Relaxed point defects in Li3La2P3 (R-3m)

Each is one defect in a periodic cell, named by the atoms that it adds and removes. Nearby atoms may have rearranged, and its site needn't be the most stable one. Unless it was free, the lattice is the bulk crystal's, which may come from another functional.

One P vacancy (La14Li21P20, charge +3), loosely relaxed in r2SCAN:
55
Lattice="8.5122 7.3718 0 -2.128 11.0576 0 0 4.9145 10.4216" pbc="T T T"
Li 2.285 3.583 0.047
Li 4.272 7.383 0.013
Li 1.966 10.97 0.046
Li -0.004 0.176 0.063
Li 0.203 7.491 0.11
Li 6.393 10.796 0.081
Li 4.06 14.885 0.091
Li 2.163 6.116 0.935
Li 6.399 6.178 0.948
Li 4.226 9.817 0.945
Li 0.048 2.491 0.973
Li -0.058 9.842 0.975
Li 2.152 13.463 0.975
Li 6.39 13.51 1.157
P -0.017 4.939 1.587
P 4.266 4.9 1.619
P 2.115 8.6 1.624
P 6.39 8.6 1.614
P 0.005 12.283 1.617
P 4.29 12.286 1.598
P 6.375 15.924 1.58
La 2.134 3.702 3.43
La 4.259 7.348 3.416
La 0.035 7.378 3.446
La 6.405 11.036 3.417
La 2.123 11.064 3.405
La 4.24 14.746 3.427
La 6.395 18.43 3.452
P 2.127 6.146 5.187
P -0.021 9.843 5.23
P 4.24 9.836 5.18
P 2.133 13.519 5.189
P 6.39 13.495 5.182
P 4.298 17.21 5.236
P 6.383 20.852 5.228
La 0.141 12.373 6.839
La 6.382 15.807 6.843
La 6.232 8.684 6.853
La 0.022 4.87 6.959
La 2.072 8.601 6.967
La 4.252 12.301 6.959
La 2.144 16.022 6.96
P 6.384 10.992 8.745
P 2.078 11.102 8.743
P -0.028 7.389 8.764
P 0.009 14.71 8.76
P 4.32 14.766 8.751
P 2.161 18.454 8.763
Li 4.204 9.863 9.416
Li 2.178 13.546 9.415
Li 6.391 13.451 9.406
Li -0.005 17.199 9.421
Li 0.217 9.708 9.562
Li 4.05 17.076 9.564
Li 6.385 21.134 9.559

One P vacancy (La14Li21P20, charge +1), loosely relaxed in r2SCAN:
55
Lattice="8.5122 7.3718 0 -2.128 11.0576 0 0 4.9145 10.4216" pbc="T T T"
Li 0.017 0.065 0.005
Li 4.27 7.378 0.016
Li 6.367 10.857 0.019
Li 2.076 11.033 0
Li 4.136 14.845 0.046
Li 0.134 7.466 0.066
Li 0.027 2.47 0.963
Li 2.149 6.121 0.953
Li 6.404 6.166 0.954
Li -0.019 9.844 0.966
Li 4.233 9.821 0.954
Li 2.134 13.497 0.957
Li 6.387 13.503 0.96
P 0.003 4.921 1.642
P 4.277 4.907 1.632
P 2.12 8.592 1.634
P 6.384 8.607 1.62
P 0.006 12.283 1.635
P 4.267 12.283 1.632
P 6.38 15.933 1.616
La 2.132 3.691 3.44
La 0.009 7.361 3.444
La 4.265 7.365 3.447
La 2.151 11.048 3.431
La 6.393 11.054 3.428
La 4.262 14.719 3.434
La 6.39 18.417 3.438
P 2.126 6.141 5.201
P -0.018 9.837 5.218
P 4.25 9.835 5.215
P 2.126 13.531 5.233
P 6.382 13.502 5.223
P 4.294 17.215 5.229
P 6.387 20.858 5.221
La 0.077 12.314 6.896
La 6.386 15.882 6.896
La 4.164 19.711 6.883
La 0.014 4.889 6.973
La 2.115 8.606 6.962
La 4.245 12.288 6.968
La 2.14 15.997 6.962
P -0.014 7.397 8.772
P 6.383 11.023 8.768
P 2.081 11.069 8.77
P -0.003 14.739 8.776
P 4.293 14.757 8.768
P 2.146 18.455 8.775
Li 4.226 9.852 9.43
Li 2.154 13.533 9.421
Li 6.386 13.465 9.418
Li 0.011 17.214 9.438
Li 0.036 9.802 9.524
Li 4.211 17.179 9.503
Li 6.393 20.951 9.508
Li 2.175 8.57 10.41

One Li vacancy (La14Li20P21, charge -1), relaxed in r2SCAN:
55
Lattice="8.5122 7.3718 0 -2.128 11.0576 0 0 4.9145 10.4216" pbc="T T T"
Li 6.395 11.009 -0.001
Li 0 2.288 0.891
Li 2.129 6.143 0.942
Li 6.53 6.224 0.894
Li -0.14 9.913 0.894
Li 4.229 9.834 0.961
Li 2.149 13.537 0.957
Li 6.396 13.484 0.96
P 0.005 4.878 1.633
P 4.278 4.935 1.635
P 2.093 8.607 1.631
P 4.255 12.285 1.645
P 6.323 8.628 1.683
P 0.054 12.32 1.683
P 6.387 15.903 1.683
La 2.139 3.688 3.439
La 0.007 7.362 3.44
La 4.257 7.374 3.441
La 2.135 11.057 3.444
La 6.389 11.052 3.445
La 4.268 14.741 3.444
La 6.387 18.428 3.411
P 0.002 2.459 5.21
P 2.122 6.138 5.221
P -0.007 9.835 5.194
P 4.25 9.832 5.213
P 2.132 13.514 5.21
P 6.393 13.513 5.226
P 4.261 17.208 5.2
La -0.006 4.917 7.009
La 2.117 8.603 6.972
La -0.003 12.294 6.973
La 4.254 12.29 6.977
La 2.131 15.976 6.977
La 6.377 15.986 6.978
La 4.241 19.662 6.978
P -0.003 7.444 8.731
P 6.33 11.025 8.734
P 0.061 14.718 8.731
P 2.129 11.06 8.771
P 4.291 14.74 8.786
P 2.105 18.411 8.781
P 6.378 18.469 8.783
Li 4.236 9.809 9.458
Li -0.013 9.861 9.458
Li 6.524 13.433 9.522
Li 2.154 13.511 9.456
Li -0.146 17.123 9.522
Li 4.254 17.204 9.474
Li 6.384 21.06 9.524
Li 2.093 8.572 10.419
Li -0.017 12.338 10.418
Li 4.3 12.278 10.42
Li 2.083 15.984 10.418
Li 4.294 19.692 10.419

One La vacancy (La13Li21P21, charge -3), relaxed in r2SCAN:
55
Lattice="8.5122 7.3718 0 -2.128 11.0576 0 0 4.9145 10.4216" pbc="T T T"
Li 2.112 3.61 0.042
Li 4.34 7.397 0.017
Li -0.072 7.457 0.014
Li 6.4 10.922 0.007
Li 2.008 11.107 0.032
Li 4.353 14.788 0.002
Li 6.383 18.437 0.247
Li 2.125 6.152 0.939
Li 4.185 9.857 0.929
Li 6.401 13.428 0.927
Li 2.191 13.56 0.936
Li 0.009 2.384 1.059
Li 6.444 6.177 1.057
Li -0.074 9.866 1.074
P 6.27 8.664 1.544
P 6.381 15.828 1.535
P 0.016 4.871 1.634
P 4.272 4.947 1.642
P 2.079 8.609 1.639
P 0.117 12.349 1.558
P 4.254 12.285 1.643
La 2.103 3.644 3.443
La -0.027 7.415 3.443
La 4.302 7.372 3.438
La 6.409 10.993 3.428
La 2.073 11.077 3.427
La 4.308 14.778 3.428
P 2.124 6.153 5.191
P 4.27 9.831 5.193
P 2.118 13.495 5.197
P 6.376 13.528 5.194
P 0 2.58 5.282
P 0.092 9.77 5.275
P 4.157 17.149 5.262
La -0.038 12.273 6.902
La 6.375 16.004 6.902
La 4.282 19.647 6.902
La -0.008 4.936 6.982
La 2.134 8.595 6.969
La 4.253 12.293 6.958
La 2.106 15.973 6.959
P 4.262 14.734 8.736
P 6.386 18.434 8.723
P -0.008 7.393 8.785
P 2.139 11.071 8.762
P 6.363 11.051 8.765
P 0.003 14.743 8.788
P 2.141 18.435 8.754
Li 6.398 13.493 9.438
Li 6.377 20.918 9.421
Li -0.002 9.844 9.453
Li 4.258 9.823 9.462
Li 2.126 13.52 9.461
Li -0.027 17.204 9.456
Li 4.255 17.189 9.454

One interstitial Li atom (La14Li22P21, charge +1), relaxed in r2SCAN:
57
Lattice="8.5122 7.3718 0 -2.128 11.0576 0 0 4.9145 10.4216" pbc="T T T"
Li 2.113 3.706 0.085
Li 6.402 6.129 0.904
Li 2.135 13.536 0.928
Li 6.374 13.492 0.902
Li -0.004 2.449 0.958
Li 2.121 6.17 1
Li 0.021 9.834 0.979
Li 4.242 9.814 0.988
P -0.023 4.887 1.633
P 4.261 4.901 1.628
P 6.406 8.582 1.619
P -0.007 12.319 1.633
P 4.263 12.295 1.616
P 6.37 15.964 1.607
P 2.122 8.602 1.745
La -0.149 7.277 3.386
La 4.414 7.284 3.393
La 6.369 11.012 3.443
La 2.132 11.236 3.394
La 4.266 14.74 3.436
La 6.429 18.425 3.443
La 2.109 3.725 3.459
Li 2.123 8.604 4.321
P 2.123 6.235 5.182
P 0.074 9.789 5.182
P 4.177 9.794 5.177
P -2.123 13.513 5.203
P 6.345 13.476 5.214
P 2.118 13.571 5.218
P 4.311 17.18 5.209
La -0.009 4.916 6.964
La -0.005 12.294 6.967
La 4.232 12.287 6.98
La 2.129 16.001 6.978
La 6.396 15.958 6.975
La 4.251 19.661 6.953
La 2.122 8.612 7.15
P 6.375 11.057 8.745
P 6.39 18.436 8.743
P -0.009 7.36 8.796
P 2.12 11.083 8.827
P 4.254 14.745 8.783
P 0.01 14.754 8.776
P 2.15 18.431 8.794
Li 6.378 13.496 9.447
Li 4.276 17.2 9.443
Li 6.378 20.895 9.429
Li -0.024 9.832 9.484
Li 4.26 9.834 9.478
Li 2.124 13.535 9.492
Li 0.003 17.204 9.481
Li 0.015 4.919 10.407
Li -0.015 12.299 10.391
Li 4.255 12.281 10.404
Li 6.37 15.924 10.415
Li 2.153 16.006 10.401
Li 4.262 19.649 10.394

One interstitial La atom (La15Li21P21, charge +3), loosely relaxed in r2SCAN:
57
Lattice="8.5122 7.3718 0 -2.128 11.0576 0 0 4.9145 10.4216" pbc="T T T"
Li 2.106 3.706 0.167
Li 6.411 6.111 0.845
Li 6.364 13.483 0.843
Li -0.008 2.442 0.94
Li 2.144 13.553 0.885
Li 2.117 6.163 1.013
Li 4.27 9.829 0.983
Li -0.007 9.856 0.973
P -0.037 4.873 1.621
P 4.266 4.886 1.618
P 2.124 8.623 1.579
P 6.429 8.566 1.598
P -0.006 12.349 1.626
P 4.274 12.309 1.6
P 6.354 15.963 1.589
La -0.345 7.174 3.315
La 4.61 7.169 3.326
La 2.137 11.455 3.332
La 6.369 10.998 3.434
La 4.266 14.726 3.441
La 6.437 18.441 3.428
La 2.09 3.73 3.458
La 2.127 8.592 4.322
P -0.076 9.885 5.233
P -2.125 13.507 5.202
P 6.329 13.46 5.213
P 2.115 13.597 5.23
P 4.336 17.167 5.225
P 2.119 6.058 5.257
P 4.325 9.871 5.251
La -0.031 4.896 6.992
La -0.001 12.324 6.993
La 4.227 12.307 7.006
La 6.388 15.932 7.001
La 2.148 15.991 7.015
La 4.273 19.654 6.981
La 2.123 8.618 7.371
P 6.367 11.057 8.745
P 6.393 18.434 8.737
P -0.012 7.354 8.819
P -0.005 14.755 8.778
P 4.265 14.751 8.787
P 2.157 18.425 8.81
P 2.116 11.082 8.853
Li 4.288 17.2 9.443
Li 6.37 20.892 9.43
Li -0.037 9.845 9.502
Li 4.278 9.836 9.5
Li 2.119 13.544 9.46
Li 6.375 13.489 9.45
Li 0 17.188 9.501
Li -0.009 12.325 10.349
Li 4.242 12.29 10.37
Li 8.504 12.288 10.386
Li 6.385 15.921 10.396
Li 2.162 15.997 10.381
Li 4.271 19.638 10.395

Li in place of one La atom (La13Li22P21, charge -2), loosely relaxed in r2SCAN:
56
Lattice="8.5122 7.3718 0 -2.128 11.0576 0 0 4.9145 10.4216" pbc="T T T"
Li 2.111 3.618 0.005
Li 2.022 11.088 -0.001
Li 6.386 18.432 0.284
Li 2.126 6.145 0.93
Li 4.205 9.847 0.928
Li 2.168 13.541 0.934
Li 6.396 13.456 0.929
Li 0.007 2.41 1.018
Li 6.423 6.162 1.025
Li -0.043 9.848 1.033
P 0.008 4.88 1.628
P 4.267 4.934 1.63
P 2.091 8.602 1.629
P 6.312 8.637 1.565
P 0.067 12.319 1.576
P 4.252 12.285 1.635
P 6.382 15.885 1.565
La 2.115 3.643 3.422
La -0.022 7.405 3.424
La 4.295 7.378 3.422
La 6.394 10.994 3.416
La 2.086 11.072 3.417
La 4.301 14.769 3.414
Li 6.395 18.412 3.892
P 0.002 2.49 5.228
P 2.12 6.142 5.181
P 0.012 9.814 5.22
P 4.256 9.829 5.184
P 2.125 13.51 5.189
P 6.384 13.514 5.189
P 4.235 17.185 5.213
La 2.115 8.607 6.938
La -0.019 12.277 6.922
La 4.25 12.283 6.948
La 2.125 15.989 6.938
La 6.379 15.991 6.925
La 4.255 19.654 6.924
La -0.003 4.911 6.965
P 4.267 14.737 8.737
P 2.12 18.431 8.746
P 6.383 18.44 8.736
P -0.004 7.389 8.757
P 6.364 11.049 8.752
P 2.135 11.063 8.751
P 0.019 14.741 8.761
Li -0.005 9.842 9.446
Li 4.249 9.819 9.447
Li 2.135 13.515 9.445
Li 6.413 13.488 9.435
Li -0.04 17.191 9.441
Li 6.381 20.928 9.431
Li 4.249 17.195 9.454
Li 4.332 12.298 10.418
Li -0.055 12.355 10.418
Li 6.397 15.865 10.415
Li 4.327 19.7 10.419

La in place of one Li atom (La15Li20P21, charge +2), loosely relaxed in r2SCAN:
56
Lattice="8.5122 7.3718 0 -2.128 11.0576 0 0 4.9145 10.4216" pbc="T T T"
Li 2.132 3.716 0.007
Li 0.015 7.339 0.014
Li 4.216 7.372 0.009
Li 2.127 6.138 0.974
Li 4.249 9.839 0.959
Li 2.142 13.511 0.958
Li 6.375 13.496 0.963
Li -0.005 2.653 1.069
Li 6.216 6.036 1.063
Li 0.172 9.728 1.069
P 6.368 8.61 1.639
P 0.014 12.291 1.644
P 4.251 12.279 1.641
P 6.374 15.945 1.637
P 4.212 4.881 1.657
P -0.007 4.962 1.657
P 2.172 8.572 1.658
La 6.367 11.067 3.445
La 2.142 3.689 3.459
La 0.009 7.365 3.451
La 4.253 7.373 3.459
La 2.154 11.054 3.459
La 4.24 14.714 3.453
La 6.396 18.421 3.591
P 2.124 6.152 5.206
P -0.001 9.823 5.214
P 4.259 9.831 5.209
P 8.511 9.826 5.209
P 2.12 13.509 5.21
P 6.382 13.516 5.208
P 4.256 17.189 5.213
La -0.01 4.918 6.829
La 2.14 8.621 6.965
La 0.015 12.272 6.974
La 4.225 12.286 6.964
La 2.125 15.967 6.958
La 6.375 15.973 6.971
La 4.235 19.657 6.964
P 0.007 7.395 8.783
P 6.366 11.049 8.775
P 2.129 11.06 8.777
P 0.013 14.73 8.78
P 4.208 14.767 8.759
P 6.388 18.377 8.761
P 2.169 18.459 8.761
Li 6.206 13.611 9.352
Li 4.254 17.201 9.445
Li 0.166 17.305 9.356
Li 6.385 20.685 9.354
Li 0.004 9.845 9.454
Li 4.236 9.828 9.46
Li 2.131 13.5 9.457
La 8.51 12.285 10.419
Li 2.161 15.967 10.41
Li 6.37 16.002 10.405
Li 4.239 19.626 10.411
